Relaxed structures: In0.5625Ga0.4375As/AlAs0.625Sb0.375 on InP(001)

Each layer is strained to the substrate's lattice, and an alloy is one quasirandom cell.

A superlattice of the two layers (Al24As41Ga11In13Sb7), relaxed in r2SCAN:
96
Lattice="8.3226 0 0 0 8.3226 0 0 0 35.1528" pbc="T T T"
In 8.303 4.166 0.675
In 8.299 8.311 0.719
In 4.179 0.065 0.793
Ga 4.18 4.107 0.753
As 6.169 4.138 2.229
As 2.155 4.217 2.155
As 2.059 8.241 2.315
As 6.258 0.017 2.39
In 2.072 2.125 3.74
Ga 6.242 2.134 3.712
Ga 2.094 6.175 3.654
Ga 6.226 6.186 3.66
As 4.162 6.147 5.05
As 8.319 6.133 5.031
As 4.273 2.172 5.18
As 8.204 2.18 5.192
Ga 4.198 4.201 6.573
Ga 8.284 4.206 6.581
In 4.198 8.281 6.594
In 8.278 8.272 6.606
As 2.084 4.171 7.901
As 6.237 4.27 8.021
As 2.091 0.005 8.116
As 6.223 8.216 8.236
In 6.223 2.143 9.609
In 2.106 2.155 9.601
In 2.104 6.181 9.598
Ga 6.226 6.179 9.6
As 8.217 6.21 11.028
As 4.273 6.124 11.114
As 0.005 2.095 11.151
As 4.164 2.202 11.242
In 4.201 8.283 12.638
In 8.277 8.274 12.649
Ga 4.208 4.208 12.68
In 8.288 4.196 12.688
As 2.184 4.283 14.1
As 6.148 4.169 14.228
As 2.084 8.197 14.17
As 6.231 8.318 14.297
In 2.114 2.098 15.567
Ga 6.207 2.099 15.63
Ga 2.103 6.218 15.625
Ga 6.223 6.225 15.646
As 8.242 2.104 17.029
As 0.005 6.215 17.009
As 4.241 2.089 17.12
As 4.159 6.232 17.056
Al 8.308 0.01 18.35
Al 8.308 4.151 18.413
Al 4.176 8.308 18.425
Al 4.176 4.176 18.462
As 2.055 0.016 19.737
As 2.061 4.145 19.802
As 6.263 4.161 19.834
As 6.269 8.318 19.769
Al 1.989 6.269 21.12
Al 2.069 2.052 21.182
Al 6.254 2.05 21.188
Al 6.335 6.267 21.156
As 0.002 2.041 22.575
As 4.16 2.02 22.567
As 0.01 6.292 22.596
Sb 4.153 6.277 22.642
Al 0.004 4.159 23.878
Al 4.159 4.015 24
Al 0.003 0.018 24.055
Al 4.159 0.123 24.172
As 2.042 0.054 25.515
As 6.282 0.053 25.512
Sb 2.038 4.126 25.536
Sb 6.285 4.127 25.531
Al 2.074 6.365 26.953
Al 6.249 6.365 26.952
Al 1.956 1.974 27.077
Al 6.367 1.975 27.076
Sb 4.16 2.042 28.549
As 0.002 2.024 28.583
Sb 0.001 6.28 28.576
Sb 4.161 6.284 28.561
Al 0.002 4.04 30.023
Al 0.003 0.106 30.129
Al 4.159 4.151 30.122
Al 4.16 0.012 30.205
As 2.065 0.04 31.546
As 6.259 0.046 31.533
As 2.047 4.121 31.465
As 6.276 4.115 31.453
Al 1.979 6.222 32.821
Al 6.346 6.222 32.789
Al 6.227 2.104 32.946
Al 2.095 2.104 32.951
As 8.307 6.246 34.236
As 8.32 2.071 34.267
Sb 4.18 6.162 34.292
As 4.162 2.171 34.363
